Relaxed surfaces of Ga2AsP (P-4m2)

Miller indices refer to the conventional cell with roughly a = 4.0 Å, c = 5.6 Å. A slab's termination, or an adsorbate's site, needn't be the most stable one. Unless it was free, the lattice is the bulk crystal's, which may come from another functional.

A (112) slab with H added as an adsorbate (4 As, 8 Ga, 1 H and 4 P atoms, net moment 1 μB), relaxed in r2SCAN with the first 8 atoms held:
17
Lattice="5.5559 0 0 0 7.8597 0 0 0 19.902" pbc="T T F"
As 0.036 3.973 5.458
P 5.549 7.827 5.596
Ga 4.474 1.948 6.172
Ga 4.376 5.919 6.227
Ga 1.236 3.979 7.616
Ga 1.259 7.822 7.596
As 2.65 1.976 7.736
P 2.64 5.895 7.785
P 5.414 3.978 9.61
Ga 4.124 1.975 9.719
As 5.494 7.831 9.702
Ga 3.973 5.907 9.788
Ga 1.575 4.066 11.169
P 2.555 1.962 11.51
Ga 1.282 7.751 11.777
As 2.868 5.862 12
H 3.361 2.172 12.653

A (112) slab with H added as an adsorbate (4 As, 8 Ga, 1 H and 4 P atoms, net moment 1 μB), relaxed in r2SCAN with the first 8 atoms held:
17
Lattice="5.5559 0 0 0 7.8597 0 0 0 19.902" pbc="T T F"
As 0.036 3.973 5.458
P 5.549 7.827 5.596
Ga 4.474 1.948 6.172
Ga 4.376 5.919 6.227
Ga 1.236 3.979 7.616
Ga 1.259 7.822 7.596
As 2.65 1.976 7.736
P 2.64 5.895 7.785
P 5.48 3.979 9.625
Ga 4.135 2.061 9.737
As 5.412 7.828 9.657
Ga 3.968 5.816 9.793
Ga 1.672 7.736 11.238
P 2.529 2.028 11.434
Ga 1.187 4.032 11.664
As 2.848 5.818 11.98
H 0.208 3.824 12.852

A (112) slab with H added as an adsorbate (4 As, 8 Ga, 1 H and 4 P atoms, net moment 1 μB), relaxed in r2SCAN with the first 8 atoms held:
17
Lattice="5.5559 0 0 0 7.8597 0 0 0 19.902" pbc="T T F"
As 0.036 3.973 5.458
P 5.549 7.827 5.596
Ga 4.474 1.948 6.172
Ga 4.376 5.919 6.227
Ga 1.236 3.979 7.616
Ga 1.259 7.822 7.596
As 2.65 1.976 7.736
P 2.64 5.895 7.785
P 5.408 3.905 9.611
As 5.497 0.024 9.704
Ga 4.094 5.897 9.706
Ga 3.994 1.959 9.806
Ga 1.569 3.776 11.164
As 2.538 5.941 11.618
Ga 1.264 0.258 11.788
P 2.837 2.031 11.875
H 3.466 5.667 12.775

A (112) slab with H added as an adsorbate (4 As, 8 Ga, 1 H and 4 P atoms, net moment 0.8 μB), relaxed in r2SCAN with the first 8 atoms held:
17
Lattice="5.5559 0 0 0 7.8597 0 0 0 19.902" pbc="T T F"
As 0.036 3.973 5.458
P 5.549 7.827 5.596
Ga 4.474 1.948 6.172
Ga 4.376 5.919 6.227
Ga 1.236 3.979 7.616
Ga 1.259 7.822 7.596
As 2.65 1.976 7.736
P 2.64 5.895 7.785
P 0.071 4.117 9.678
As 5.455 7.79 9.684
H 5.02 2.834 9.761
Ga 3.96 5.853 9.827
Ga 3.476 1.327 9.938
Ga 1.731 3.928 11.324
Ga 1.661 7.822 11.331
P 2.692 1.97 12.041
As 2.913 5.872 12.053

A (112) slab with H added as an adsorbate (4 As, 8 Ga, 1 H and 4 P atoms, net moment 1 μB), relaxed in r2SCAN with the first 8 atoms held:
17
Lattice="5.5559 0 0 0 7.8597 0 0 0 19.902" pbc="T T F"
As 0.036 3.973 5.458
P 5.549 7.827 5.596
Ga 4.474 1.948 6.172
Ga 4.376 5.919 6.227
Ga 1.236 3.979 7.616
Ga 1.259 7.822 7.596
As 2.65 1.976 7.736
P 2.64 5.895 7.785
P 5.436 3.933 9.637
As 5.438 7.854 9.639
Ga 4.021 1.985 9.775
Ga 4.007 5.872 9.788
Ga 1.642 3.828 11.173
Ga 1.142 0.448 11.666
P 2.853 1.989 11.829
As 3 5.608 12.03
H 1.83 6.675 12.059

A (112) slab (4 As, 8 Ga and 4 P atoms), relaxed in r2SCAN with the first 8 atoms held:
16
Lattice="5.5559 0 0 0 7.8597 0 0 0 19.902" pbc="T T F"
As 0.036 3.973 5.458
P 5.549 7.827 5.596
Ga 4.474 1.948 6.172
Ga 4.376 5.919 6.227
Ga 1.236 3.979 7.616
Ga 1.259 7.822 7.596
As 2.65 1.976 7.736
P 2.64 5.895 7.785
P 5.417 3.941 9.615
As 5.429 -0.001 9.666
Ga 4.037 2.012 9.805
Ga 4.014 5.857 9.787
Ga 1.697 0.027 11.231
Ga 1.597 3.914 11.172
P 2.772 2.008 11.805
As 2.811 5.86 11.943
